Relaxed structures from a DFT study of these cases:
- the reaction Ru(chd)(CO)3 → Ru(chd)(CO)2* + CO (Ru(chd)(CO)3 = tricarbonyl(1,3-cyclohexadiene)ruthenium) at a full inhibitor layer of (dimethylamino)trimethylsilane (bound by SiMe3(NMe2) + H* → SiC3H9* + C2H7N; 2.8 per nm²), less one molecule per cell, on amorphous SiO2 with 4.1 OH per nm²
- tricarbonyl(1,3-cyclohexadiene)ruthenium adsorbed on a full inhibitor layer of (dimethylamino)trimethylsilane (bound by SiMe3(NMe2) + H* → SiC3H9* + C2H7N; 2.8 per nm²), less one molecule per cell, on amorphous SiO2 with 4.1 OH per nm²
- the reaction O-H* + Ru(chd)(CO)3 → O-Ru(CO)3(chd·H)* (Ru(chd)(CO)3 = tricarbonyl(1,3-cyclohexadiene)ruthenium) at a full inhibitor layer of (dimethylamino)trimethylsilane (bound by SiMe3(NMe2) + H* → SiC3H9* + C2H7N; 2.8 per nm²), less one molecule per cell, on amorphous SiO2 with 4.1 OH per nm²
- the reaction Ru(chd)(CO)3 → Ru(chd)(CO)2* + CO (Ru(chd)(CO)3 = tricarbonyl(1,3-cyclohexadiene)ruthenium) at a full inhibitor layer of (dimethylamino)trimethylsilane (bound by SiMe3(NMe2) + H* → SiC3H9* + C2H7N; 2.8 per nm²) on amorphous SiO2 with 4.1 OH per nm²
- tricarbonyl(1,3-cyclohexadiene)ruthenium adsorbed on a full inhibitor layer of (dimethylamino)trimethylsilane (bound by SiMe3(NMe2) + H* → SiC3H9* + C2H7N; 2.8 per nm²) on amorphous SiO2 with 4.1 OH per nm²
- the reaction O-H* + Ru(chd)(CO)3 → O-Ru(CO)3(chd·H)* (Ru(chd)(CO)3 = tricarbonyl(1,3-cyclohexadiene)ruthenium) at a full inhibitor layer of (dimethylamino)trimethylsilane (bound by SiMe3(NMe2) + H* → SiC3H9* + C2H7N; 2.8 per nm²) on amorphous SiO2 with 4.1 OH per nm²

They can include metastable forms and reference structures, such as a clean host or a free molecule. Learned potentials proposed many of the starting structures, and made any amorphous part.

A slab (C18H44O63RuSi32), relaxed in r2SCAN+rVV10 with the first 34 atoms held:
158
Lattice="12.0481 0 0 -0.1842 12.0409 0 0 0 32.5" pbc="T T F"
H 6.495 8.504 6
H 1.397 2.37 6.221
H 5.891 4.253 6.189
H 11.44 11.547 6.236
O 0.269 11.591 6.618
O 0.771 2.226 6.933
O 8.161 3.645 7.092
H 10.633 4.226 7.212
Si 6.606 3.958 7.436
Si 6.571 8.685 7.449
Si 0.771 0.764 7.654
O 7.192 10.182 7.744
H 2.94 4.14 7.884
Si 9.444 3.98 8.027
O 5.941 2.668 8.148
O 7.549 7.546 8.092
O 5.076 8.57 8.086
O 2.237 0.405 8.21
O 6.488 5.182 8.481
O 9.145 0.083 8.704
O 11.695 0.874 8.784
O 9.067 5.368 8.81
O 3.884 10.753 8.875
O 9.703 2.679 8.951
Si 7.654 6.183 8.968
Si 7.948 10.878 9.001
Si 3.326 0.06 9.347
Si 10.2 1.178 9.301
Si 4.285 9.267 9.312
O 8.806 9.659 9.647
O 2.968 8.441 9.835
O 6.863 11.426 10.101
O 5.329 9.28 10.562
O 2.308 11.819 10.685
Si 3.009 4.299 9.33
O 3.033 5.896 9.454
O 4.472 1.16 9.66
Si 5.357 2.515 9.658
O 4.371 3.738 9.99
O 1.793 3.619 10.161
O 7.288 6.452 10.515
Si 2.868 7.019 10.57
O 6.539 2.635 10.768
O 10.337 1.093 10.908
Si 9.221 9.474 11.206
O 1.427 6.787 11.273
O 10.704 10.007 11.484
O 11.721 3.274 11.559
O 4.152 7.031 11.577
Si 1.288 3.323 11.676
O 9.016 7.956 11.697
Si 7.117 11.463 11.721
O 9.037 3.17 11.771
Si 10.447 2.357 11.93
Si 7.674 7.081 11.939
Si 4.976 8.404 11.916
Si 7.593 2.45 11.98
Si 2.006 0.291 12.137
O 7.896 0.868 12.074
O 8.214 10.361 12.088
O 1.944 1.925 12.21
O 0.344 11.776 12.405
O 6.418 7.971 12.526
O 1.684 4.582 12.657
Si 1.179 6.136 12.741
Si 11.381 10.604 12.829
O 5.929 11.189 12.79
O 3.982 9.25 12.862
O 7.985 5.956 13.046
O 2.798 11.653 13.241
O 11.71 6.196 13.309
O 10.708 1.845 13.43
O 0.123 9.32 13.425
O 7.061 2.847 13.459
O 1.947 7.198 13.722
O 10.295 11.284 13.836
Si 3.364 10.298 13.935
Si 1.13 8.471 14.368
Si 5.945 11.28 14.439
Si 10.222 0.723 14.496
Si 8.32 6.187 14.625
H 4.339 3.215 14.698
O 9.692 7.055 14.727
O 6.111 0.804 14.831
O 8.681 1.13 14.827
Si 7.27 1.919 14.793
H 5.023 4.843 14.821
Si 11.216 6.547 14.84
H 6.658 7.647 14.804
O 2.241 9.537 14.823
O 4.53 10.699 14.954
O 7.125 10.46 15.151
O 7.08 6.958 15.328
C 4.553 4.036 15.389
O 8.671 4.825 15.409
O 0.142 7.738 15.455
H 8 4.175 15.713
O 11.055 0.769 15.849
H 3.596 4.4 15.767
O 11.367 5.253 15.79
H 10.531 4.769 15.881
H 0.985 3.04 16.026
O 7.059 2.879 16.08
H 9.924 10.044 16.347
H 1.839 5.484 16.371
H 1.879 1.59 16.525
H 9.208 8.444 16.547
C 1.13 2.322 16.838
Si 5.628 3.462 16.793
Si 7.497 10.227 16.781
H 3.887 6.914 16.938
C 9.181 9.47 16.907
H 9.829 3.27 17.043
H 6.094 8.194 17.116
H 4.532 1.252 17.164
H 8.488 0.483 17.29
Si 11.573 1.484 17.253
H 6.58 5.683 17.373
C 2.009 5.854 17.378
H 5.189 9.679 17.47
H 6.75 0.352 17.572
C 6.162 9.187 17.558
C 2.04 9.601 17.635
O 2.58 10.622 17.645
H 1.527 2.872 17.695
C 3.102 6.712 17.658
C 7.516 11.868 17.659
C 4.799 2.12 17.771
Ru 1.301 7.897 17.821
C 10.289 2.702 17.853
C 6.188 4.824 17.921
H 9.487 9.468 17.956
H 0.109 5.202 18.073
H 0.139 11.355 18.121
H 3.872 2.523 18.189
H 9.48 2.193 18.38
C 1.018 5.707 18.373
C 11.763 0.132 18.508
H 10.736 3.417 18.549
H 5.352 5.176 18.53
H 5.416 1.786 18.607
H 6.967 4.462 18.597
H 6.378 9.06 18.623
H 7.698 11.692 18.724
H 10.606 11.761 18.786
C 2.992 7.348 18.96
C -0.042 8.427 19.021
H 3.717 8.13 19.17
H 0.194 0.497 19.42
C 1.411 5.601 19.831
O 11.291 8.685 19.891
H 1.656 4.555 20.057
C 2.608 6.509 20.158
H 0.553 5.855 20.456
H 3.476 5.915 20.473
H 2.371 7.171 20.993
O 4.801 10.511 23.079
C 5.093 11.329 23.794

A slab (C17H44O62RuSi32), relaxed in r2SCAN+rVV10 with the first 34 atoms held:
156
Lattice="12.0481 0 0 -0.1842 12.0409 0 0 0 32.5" pbc="T T F"
H 6.495 8.504 6
H 1.397 2.37 6.221
H 5.891 4.253 6.189
H 11.44 11.547 6.236
O 0.269 11.591 6.618
O 0.771 2.226 6.933
O 8.161 3.645 7.092
H 10.633 4.226 7.212
Si 6.606 3.958 7.436
Si 6.571 8.685 7.449
Si 0.771 0.764 7.654
O 7.192 10.182 7.744
H 2.94 4.14 7.884
Si 9.444 3.98 8.027
O 5.941 2.668 8.148
O 7.549 7.546 8.092
O 5.076 8.57 8.086
O 2.237 0.405 8.21
O 6.488 5.182 8.481
O 9.145 0.083 8.704
O 11.695 0.874 8.784
O 9.067 5.368 8.81
O 3.884 10.753 8.875
O 9.703 2.679 8.951
Si 7.654 6.183 8.968
Si 7.948 10.878 9.001
Si 3.326 0.06 9.347
Si 10.2 1.178 9.301
Si 4.285 9.267 9.312
O 8.806 9.659 9.647
O 2.968 8.441 9.835
O 6.863 11.426 10.101
O 5.329 9.28 10.562
O 2.308 11.819 10.685
Si 3.009 4.299 9.33
O 3.032 5.896 9.455
O 4.472 1.16 9.66
Si 5.357 2.515 9.658
O 4.372 3.739 9.99
O 1.793 3.619 10.161
O 7.29 6.452 10.515
Si 2.867 7.02 10.571
O 6.54 2.635 10.768
O 10.338 1.093 10.908
Si 9.223 9.475 11.205
O 1.426 6.788 11.276
O 10.705 10.01 11.481
O 11.723 3.274 11.559
O 4.151 7.031 11.578
Si 1.289 3.324 11.676
O 9.017 7.956 11.697
Si 7.118 11.462 11.721
O 9.038 3.17 11.77
Si 10.448 2.357 11.93
Si 7.675 7.082 11.939
Si 4.976 8.404 11.915
Si 7.594 2.45 11.979
Si 2.009 0.292 12.138
O 7.896 0.868 12.075
O 8.215 10.361 12.087
O 1.946 1.925 12.21
O 0.348 11.776 12.409
O 6.419 7.972 12.525
O 1.686 4.582 12.657
Si 1.178 6.135 12.743
Si 11.38 10.605 12.828
O 5.931 11.186 12.791
O 3.983 9.25 12.861
O 7.985 5.96 13.05
O 2.805 11.656 13.24
O 11.711 6.189 13.317
O 10.709 1.846 13.43
O 0.119 9.319 13.425
O 7.062 2.849 13.458
O 1.946 7.199 13.722
O 10.292 11.286 13.832
Si 3.366 10.299 13.934
Si 1.129 8.473 14.367
Si 5.948 11.279 14.439
Si 10.223 0.724 14.497
Si 8.315 6.197 14.628
H 4.337 3.118 14.688
O 9.692 7.058 14.729
O 6.113 0.804 14.827
O 8.684 1.137 14.831
Si 7.27 1.921 14.792
H 4.921 4.784 14.814
Si 11.214 6.547 14.845
H 6.664 7.671 14.792
O 2.24 9.54 14.818
O 4.535 10.694 14.954
O 7.132 10.466 15.153
O 7.079 6.981 15.323
C 4.501 3.949 15.381
O 8.655 4.838 15.421
O 0.141 7.741 15.455
H 7.98 4.191 15.72
O 11.062 0.762 15.847
H 3.523 4.251 15.758
O 11.364 5.26 15.804
H 10.529 4.778 15.914
O 7.047 2.881 16.078
H 1.02 3.024 16.086
H 1.897 5.547 16.306
H 9.94 10.06 16.351
H 9.221 8.459 16.532
H 1.875 1.545 16.571
Si 5.604 3.437 16.787
Si 7.513 10.242 16.783
C 1.136 2.287 16.885
H 9.769 3.194 16.943
H 3.907 7.031 16.858
C 9.195 9.481 16.903
H 6.103 8.215 17.131
H 4.556 1.212 17.214
H 8.521 0.493 17.303
Si 11.553 1.481 17.259
H 6.505 5.692 17.322
C 2.074 5.904 17.316
H 5.207 9.706 17.481
H 6.778 0.377 17.559
C 3.144 6.793 17.588
C 6.177 9.21 17.569
C 1.987 9.645 17.616
O 2.503 10.679 17.616
C 7.538 11.884 17.659
C 4.812 2.098 17.799
C 10.275 2.737 17.795
H 1.53 2.811 17.759
Ru 1.307 7.916 17.803
C 6.13 4.837 17.885
H 0.21 5.182 18.038
H 9.5 9.466 17.953
H 3.882 2.492 18.216
H 0.044 11.344 18.188
C 1.11 5.71 18.329
H 9.499 2.276 18.411
H 10.733 3.537 18.383
C 11.676 0.142 18.539
H 5.282 5.181 18.482
H 5.441 1.792 18.638
H 6.912 4.507 18.573
H 6.395 9.087 18.634
H 7.701 11.705 18.726
H 10.5 11.801 18.793
C 3.039 7.407 18.902
C -0.024 8.392 19.04
H 3.744 8.207 19.11
H 0.084 0.517 19.459
C 1.539 5.59 19.775
O 11.321 8.622 19.927
H 1.835 4.55 19.97
C 2.701 6.543 20.097
H 0.685 5.79 20.424
H 3.596 5.984 20.401
H 2.446 7.19 20.939

A slab (C18H44O63RuSi32), relaxed in r2SCAN+rVV10 with the first 34 atoms held:
158
Lattice="12.0481 0 0 -0.1842 12.0409 0 0 0 32.5" pbc="T T F"
H 6.495 8.504 6
H 1.397 2.37 6.221
H 5.891 4.253 6.189
H 11.44 11.547 6.236
O 0.269 11.591 6.618
O 0.771 2.226 6.933
O 8.161 3.645 7.092
H 10.633 4.226 7.212
Si 6.606 3.958 7.436
Si 6.571 8.685 7.449
Si 0.771 0.764 7.654
O 7.192 10.182 7.744
H 2.94 4.14 7.884
Si 9.444 3.98 8.027
O 5.941 2.668 8.148
O 7.549 7.546 8.092
O 5.076 8.57 8.086
O 2.237 0.405 8.21
O 6.488 5.182 8.481
O 9.145 0.083 8.704
O 11.695 0.874 8.784
O 9.067 5.368 8.81
O 3.884 10.753 8.875
O 9.703 2.679 8.951
Si 7.654 6.183 8.968
Si 7.948 10.878 9.001
Si 3.326 0.06 9.347
Si 10.2 1.178 9.301
Si 4.285 9.267 9.312
O 8.806 9.659 9.647
O 2.968 8.441 9.835
O 6.863 11.426 10.101
O 5.329 9.28 10.562
O 2.308 11.819 10.685
Si 3.01 4.299 9.329
O 3.042 5.896 9.447
O 4.472 1.159 9.66
Si 5.357 2.514 9.658
O 4.37 3.736 9.991
O 1.791 3.623 10.16
O 7.287 6.455 10.514
Si 2.873 7.017 10.564
O 6.537 2.634 10.767
O 10.335 1.094 10.908
Si 9.217 9.475 11.208
O 1.429 6.783 11.26
O 10.697 10.012 11.492
O 11.718 3.274 11.555
O 4.152 7.029 11.575
Si 1.285 3.323 11.674
O 9.014 7.957 11.7
Si 7.113 11.464 11.721
O 9.031 3.172 11.769
Si 10.442 2.36 11.928
Si 7.675 7.078 11.94
Si 4.977 8.402 11.916
Si 7.589 2.45 11.98
Si 2.002 0.29 12.136
O 7.894 0.868 12.076
O 8.206 10.36 12.089
O 1.942 1.924 12.208
O 0.34 11.778 12.405
O 6.416 7.962 12.53
O 1.679 4.582 12.655
Si 1.175 6.137 12.727
Si 11.374 10.61 12.836
O 5.919 11.193 12.786
O 3.981 9.246 12.862
O 7.991 5.945 13.036
O 2.79 11.647 13.241
O 11.702 6.212 13.281
O 10.699 1.853 13.43
O 0.112 9.325 13.438
O 7.052 2.847 13.458
O 1.941 7.199 13.71
O 10.293 11.296 13.844
Si 3.358 10.291 13.935
Si 1.123 8.466 14.366
Si 5.934 11.283 14.434
Si 10.214 0.736 14.5
Si 8.335 6.134 14.617
H 4.33 3.223 14.705
O 9.693 7.023 14.731
O 6.097 0.807 14.827
O 8.67 1.13 14.828
Si 7.259 1.919 14.792
H 5.028 4.844 14.822
Si 11.221 6.528 14.823
H 6.624 7.53 14.822
O 2.239 9.527 14.824
O 4.524 10.697 14.954
O 7.118 10.468 15.141
O 8.712 4.749 15.349
O 7.083 6.862 15.343
C 4.551 4.043 15.393
O 0.142 7.718 15.451
H 8.036 4.13 15.704
O 11.4 5.206 15.73
H 3.598 4.415 15.77
H 10.568 4.708 15.791
O 11.043 0.801 15.854
O 7.051 2.873 16.084
H 1.002 3.031 16.107
H 9.341 8.618 16.327
H 1.839 5.455 16.394
H 9.952 10.273 16.408
H 1.871 1.557 16.581
Si 5.623 3.46 16.797
C 9.237 9.57 16.842
Si 7.513 10.231 16.764
C 1.129 2.293 16.903
H 3.867 6.888 17.032
H 6.261 8.101 17.14
H 4.512 1.256 17.165
H 9.956 3.402 17.177
H 8.351 0.532 17.293
Si 11.557 1.466 17.282
H 6.631 5.648 17.406
C 1.973 5.83 17.404
H 5.238 9.527 17.411
C 6.242 9.113 17.542
H 6.634 0.266 17.615
C 2.014 9.574 17.63
O 2.565 10.589 17.644
C 3.055 6.687 17.722
C 7.44 11.855 17.671
C 4.78 2.124 17.77
H 1.525 2.815 17.777
Ru 1.252 7.879 17.817
C 10.297 2.686 17.925
C 6.186 4.807 17.94
H 9.518 9.421 17.888
H 0.055 5.168 18.03
H 0.056 11.289 18.08
H 3.853 2.535 18.181
C 9.463 6.33 18.24
H 9.412 2.176 18.309
C 0.946 5.686 18.363
C 11.72 0.077 18.501
H 5.34 5.191 18.516
H 5.389 1.79 18.612
H 6.921 4.416 18.648
H 6.435 9.047 18.617
H 7.659 11.677 18.728
H 10.729 3.256 18.753
H 10.554 11.734 18.788
C 2.897 7.328 19.017
C -0.086 8.447 19.003
O 9.468 6.007 19.319
H 3.616 8.108 19.252
H 0.182 0.401 19.411
C 1.28 5.587 19.835
O 11.257 8.733 19.873
H 1.51 4.542 20.079
C 2.467 6.493 20.203
H 0.398 5.848 20.424
H 3.322 5.898 20.55
H 2.202 7.158 21.028

A slab (C18H44O63RuSi32), relaxed in r2SCAN+rVV10 with the first 34 atoms held:
158
Lattice="12.0481 0 0 -0.1842 12.0409 0 0 0 32.5" pbc="T T F"
H 6.495 8.504 6
H 1.397 2.37 6.221
H 5.891 4.253 6.189
H 11.44 11.547 6.236
O 0.269 11.591 6.618
O 0.771 2.226 6.933
O 8.161 3.645 7.092
H 10.633 4.226 7.212
Si 6.606 3.958 7.436
Si 6.571 8.685 7.449
Si 0.771 0.764 7.654
O 7.192 10.182 7.744
H 2.94 4.14 7.884
Si 9.444 3.98 8.027
O 5.941 2.668 8.148
O 7.549 7.546 8.092
O 5.076 8.57 8.086
O 2.237 0.405 8.21
O 6.488 5.182 8.481
O 9.145 0.083 8.704
O 11.695 0.874 8.784
O 9.067 5.368 8.81
O 3.884 10.753 8.875
O 9.703 2.679 8.951
Si 7.654 6.183 8.968
Si 7.948 10.878 9.001
Si 3.326 0.06 9.347
Si 10.2 1.178 9.301
Si 4.285 9.267 9.312
O 8.806 9.659 9.647
O 2.968 8.441 9.835
O 6.863 11.426 10.101
O 5.329 9.28 10.562
O 2.308 11.819 10.685
Si 3.026 4.305 9.331
O 3.03 5.898 9.484
O 4.474 1.162 9.664
Si 5.366 2.512 9.661
O 4.391 3.743 9.994
O 1.81 3.599 10.138
O 7.305 6.455 10.52
Si 2.847 7.029 10.594
O 6.567 2.621 10.763
O 10.348 1.079 10.901
Si 9.201 9.471 11.216
O 1.408 6.776 11.308
O 10.675 10.017 11.503
O 11.761 3.272 11.554
O 4.123 7.058 11.609
Si 1.334 3.327 11.665
O 9.017 7.954 11.713
Si 7.112 11.47 11.716
O 9.085 3.156 11.801
Si 10.509 2.327 11.917
Si 4.971 8.421 11.931
Si 7.619 2.43 11.975
Si 7.664 7.093 11.959
Si 1.969 0.301 12.115
O 7.945 0.858 12.069
O 8.179 10.347 12.097
O 1.977 1.929 12.2
O 0.278 11.847 12.325
O 6.413 7.985 12.511
O 1.782 4.571 12.632
Si 1.223 6.106 12.789
Si 11.389 10.635 12.814
O 5.892 11.272 12.759
O 4.006 9.293 12.891
O 7.952 5.971 13.061
O 2.687 11.628 13.245
O 10.765 1.828 13.416
O 0.233 9.4 13.362
O 7.107 2.849 13.452
H 9.391 3.909 13.489
O 11.813 6.011 13.479
O 1.979 7.224 13.717
Si 3.33 10.32 13.947
O 10.332 11.292 13.877
O 9.404 4.24 14.396
Si 1.146 8.493 14.352
Si 5.91 11.345 14.405
Si 10.291 0.751 14.521
H 4.287 3.482 14.523
Si 8.672 5.689 14.488
O 6.218 0.842 14.835
Si 7.358 1.98 14.826
H 5.204 4.963 14.846
O 9.769 6.843 14.808
O 8.766 1.177 14.903
O 2.275 9.52 14.888
O 4.456 10.881 14.934
Si 11.34 6.45 15.017
H 5.974 7.532 15.015
O 6.991 10.4 15.122
C 4.58 4.191 15.302
O 0.133 7.817 15.407
O 1.489 2.785 15.469
H 3.67 4.678 15.66
O 7.617 5.633 15.71
H 4.568 8.333 15.737
O 11.2 0.863 15.84
C 5.592 8.007 15.919
H 7.474 4.704 15.962
O 7.021 2.927 16.098
O 11.526 5.393 16.17
H 10.844 9.881 16.248
C 1.251 3.511 16.31
H 8.882 8.287 16.422
H 4.264 1.187 16.458
Si 6.669 9.422 16.451
H 0.487 10.217 16.627
Si 5.484 3.339 16.689
H 5.561 7.237 16.693
H 9.864 4.285 16.944
C 11.509 10.326 16.987
O 2.696 7.157 17.094
C 8.287 8.854 17.138
C 1.988 6.272 17.222
Si 11.351 0.079 17.293
C 4.574 1.831 17.281
H 8.88 9.696 17.496
H 4.838 10.776 17.484
H 1.69 0.546 17.587
H 10.72 7.137 17.561
H 8.739 11.965 17.622
Ru 0.81 4.833 17.673
H 3.682 2.133 17.836
H 8.559 6.113 17.843
C 5.822 10.417 17.787
H 6.454 5.313 17.853
H 11.426 9.732 17.901
H 5.189 1.239 17.962
C 9.738 4.324 18.028
H 8.084 8.209 17.996
C 5.812 4.476 18.127
H 6.425 11.276 18.091
C 9.747 0.336 18.212
C 0.798 0.735 18.19
H 8.933 3.622 18.27
H 9.523 1.394 18.364
H 0.768 1.798 18.417
H 4.874 4.888 18.504
C 9.343 5.729 18.491
C 10.501 6.729 18.548
C 10.982 3.861 18.735
H 5.69 9.785 18.671
C 2.052 4.187 18.889
H 11.071 2.806 18.96
H 6.283 3.936 18.952
H 0.923 0.19 19.131
C 11.724 6.118 19.186
H 10.206 7.587 19.16
H 9.558 11.88 19.185
H 8.928 5.642 19.502
O 2.822 3.79 19.645
C 11.676 4.757 19.566
H 0.312 6.776 19.77
H 0.234 4.388 20.386
